Relaxed structures from a DFT study of Ti on Nb's site in Nb (Im-3m)

They can include metastable forms and reference structures, such as a clean host or a free molecule. Learned potentials proposed many of the starting structures, and made any amorphous part.

A periodic cell (Nb215Ti), relaxed in r2SCAN:
216
Lattice="-9.9131 9.9131 9.9131 9.9131 -9.9131 9.9131 9.9131 9.9131 -9.9131" pbc="T T T"
Nb 8.255 8.255 -8.255
Nb 6.605 6.605 -6.605
Nb 9.913 6.608 -6.608
Nb 6.608 9.913 -6.608
Nb 4.957 4.957 -4.957
Nb 8.261 4.956 -4.956
Nb 11.565 4.956 -4.956
Nb 4.956 8.261 -4.956
Nb 8.263 8.263 -4.963
Nb 4.956 11.565 -4.956
Nb 3.308 3.308 -3.308
Nb 6.61 3.305 -3.305
Nb 9.913 3.303 -3.303
Nb 13.216 3.305 -3.305
Nb 3.305 6.61 -3.305
Nb 6.608 6.608 -3.303
Nb 9.913 6.608 -3.304
Nb 3.303 9.913 -3.303
Nb 6.608 9.913 -3.304
Nb 3.305 13.216 -3.305
Nb 1.659 1.659 -1.659
Nb 8.258 1.652 -1.652
Nb 11.569 1.652 -1.652
Nb 4.957 4.957 -1.652
Nb 8.261 4.957 -1.652
Nb 11.565 4.957 -1.652
Nb 1.652 8.258 -1.652
Nb 4.957 8.261 -1.652
Nb 8.261 8.261 -1.656
Nb 1.652 11.569 -1.652
Nb 4.957 11.565 -1.652
Nb 4.95 1.65 -1.65
Nb 14.876 1.65 -1.65
Nb 1.65 4.95 -1.65
Nb 1.65 14.876 -1.65
Ti 0 0 0
Nb 3.265 0 0
Nb 6.605 0 0
Nb 9.913 0 0
Nb 13.221 0 0
Nb 16.561 0 0
Nb 0 3.265 0
Nb 3.305 3.305 0
Nb 6.609 3.305 0
Nb 9.913 3.303 0
Nb 13.218 3.305 0
Nb 0 6.605 0
Nb 3.305 6.609 0
Nb 6.61 6.61 0
Nb 9.913 6.61 0
Nb 0 9.913 0
Nb 3.303 9.913 0
Nb 6.61 9.913 0
Nb 0 13.221 0
Nb 3.305 13.218 0
Nb 0 16.561 0
Nb 4.95 -1.65 1.65
Nb 14.876 -1.65 1.65
Nb 4.95 1.65 1.65
Nb 14.876 1.65 1.65
Nb -1.65 4.95 1.65
Nb 1.65 4.95 1.65
Nb -1.65 14.876 1.65
Nb 1.65 14.876 1.65
Nb 1.659 -1.659 1.659
Nb 8.258 -1.652 1.652
Nb 11.569 -1.652 1.652
Nb -1.659 1.659 1.659
Nb 1.659 1.659 1.659
Nb 8.258 1.652 1.652
Nb 11.569 1.652 1.652
Nb 4.957 4.957 1.652
Nb 8.261 4.957 1.652
Nb 11.565 4.957 1.652
Nb -1.652 8.258 1.652
Nb 1.652 8.258 1.652
Nb 4.957 8.261 1.652
Nb 8.261 8.261 1.656
Nb -1.652 11.569 1.652
Nb 1.652 11.569 1.652
Nb 4.957 11.565 1.652
Nb 3.308 -3.308 3.308
Nb 6.61 -3.305 3.305
Nb 9.913 -3.303 3.303
Nb 13.216 -3.305 3.305
Nb 0 0 3.265
Nb 3.305 0 3.305
Nb 6.609 0 3.305
Nb 9.913 0 3.303
Nb 13.218 0 3.305
Nb -3.308 3.308 3.308
Nb 0 3.305 3.305
Nb 3.308 3.308 3.308
Nb 6.61 3.305 3.305
Nb 9.913 3.303 3.303
Nb 13.216 3.305 3.305
Nb -3.305 6.61 3.305
Nb 0 6.609 3.305
Nb 3.305 6.61 3.305
Nb 6.608 6.608 3.303
Nb 9.913 6.608 3.304
Nb -3.303 9.913 3.303
Nb 0 9.913 3.303
Nb 3.303 9.913 3.303
Nb 6.608 9.913 3.304
Nb -3.305 13.216 3.305
Nb 0 13.218 3.305
Nb 3.305 13.216 3.305
Nb 4.957 -4.957 4.957
Nb 8.261 -4.956 4.956
Nb 11.565 -4.956 4.956
Nb 4.957 -1.652 4.957
Nb 8.261 -1.652 4.957
Nb 11.565 -1.652 4.957
Nb 1.65 -1.65 4.95
Nb -1.65 1.65 4.95
Nb 1.65 1.65 4.95
Nb 4.957 1.652 4.957
Nb 8.261 1.652 4.957
Nb 11.565 1.652 4.957
Nb -4.957 4.957 4.957
Nb -1.652 4.957 4.957
Nb 1.652 4.957 4.957
Nb 4.957 4.957 4.957
Nb 8.261 4.956 4.956
Nb 11.565 4.956 4.956
Nb -4.956 8.261 4.956
Nb -1.652 8.261 4.957
Nb 1.652 8.261 4.957
Nb 4.956 8.261 4.956
Nb 8.263 8.263 4.963
Nb -4.956 11.565 4.956
Nb -1.652 11.565 4.957
Nb 1.652 11.565 4.957
Nb 4.956 11.565 4.956
Nb 6.605 -6.605 6.605
Nb 9.913 -6.608 6.608
Nb 3.305 -3.305 6.61
Nb 6.608 -3.303 6.608
Nb 9.913 -3.304 6.608
Nb 0 0 6.605
Nb 3.305 0 6.609
Nb 6.61 0 6.61
Nb 9.913 0 6.61
Nb -3.305 3.305 6.61
Nb 0 3.305 6.609
Nb 3.305 3.305 6.61
Nb 6.608 3.303 6.608
Nb 9.913 3.304 6.608
Nb -6.605 6.605 6.605
Nb -3.303 6.608 6.608
Nb 0 6.61 6.61
Nb 3.303 6.608 6.608
Nb 6.605 6.605 6.605
Nb 9.913 6.608 6.608
Nb -6.608 9.913 6.608
Nb -3.304 9.913 6.608
Nb 0 9.913 6.61
Nb 3.304 9.913 6.608
Nb 6.608 9.913 6.608
Nb 8.255 -8.255 8.255
Nb 4.956 -4.956 8.261
Nb 8.263 -4.963 8.263
Nb 1.652 -1.652 8.258
Nb 4.957 -1.652 8.261
Nb 8.261 -1.656 8.261
Nb -1.652 1.652 8.258
Nb 1.652 1.652 8.258
Nb 4.957 1.652 8.261
Nb 8.261 1.656 8.261
Nb -4.956 4.956 8.261
Nb -1.652 4.957 8.261
Nb 1.652 4.957 8.261
Nb 4.956 4.956 8.261
Nb 8.263 4.963 8.263
Nb -8.255 8.255 8.255
Nb -4.963 8.263 8.263
Nb -1.656 8.261 8.261
Nb 1.656 8.261 8.261
Nb 4.963 8.263 8.263
Nb 8.255 8.255 8.255
Nb 6.608 -6.608 9.913
Nb 3.303 -3.303 9.913
Nb 6.608 -3.304 9.913
Nb 0 0 9.913
Nb 3.303 0 9.913
Nb 6.61 0 9.913
Nb -3.303 3.303 9.913
Nb 0 3.303 9.913
Nb 3.303 3.303 9.913
Nb 6.608 3.304 9.913
Nb -6.608 6.608 9.913
Nb -3.304 6.608 9.913
Nb 0 6.61 9.913
Nb 3.304 6.608 9.913
Nb 6.608 6.608 9.913
Nb 4.956 -4.956 11.565
Nb 1.652 -1.652 11.569
Nb 4.957 -1.652 11.565
Nb -1.652 1.652 11.569
Nb 1.652 1.652 11.569
Nb 4.957 1.652 11.565
Nb -4.956 4.956 11.565
Nb -1.652 4.957 11.565
Nb 1.652 4.957 11.565
Nb 4.956 4.956 11.565
Nb 3.305 -3.305 13.216
Nb 0 0 13.221
Nb 3.305 0 13.218
Nb -3.305 3.305 13.216
Nb 0 3.305 13.218
Nb 3.305 3.305 13.216
Nb 1.65 -1.65 14.876
Nb -1.65 1.65 14.876
Nb 1.65 1.65 14.876
Nb 0 0 16.561
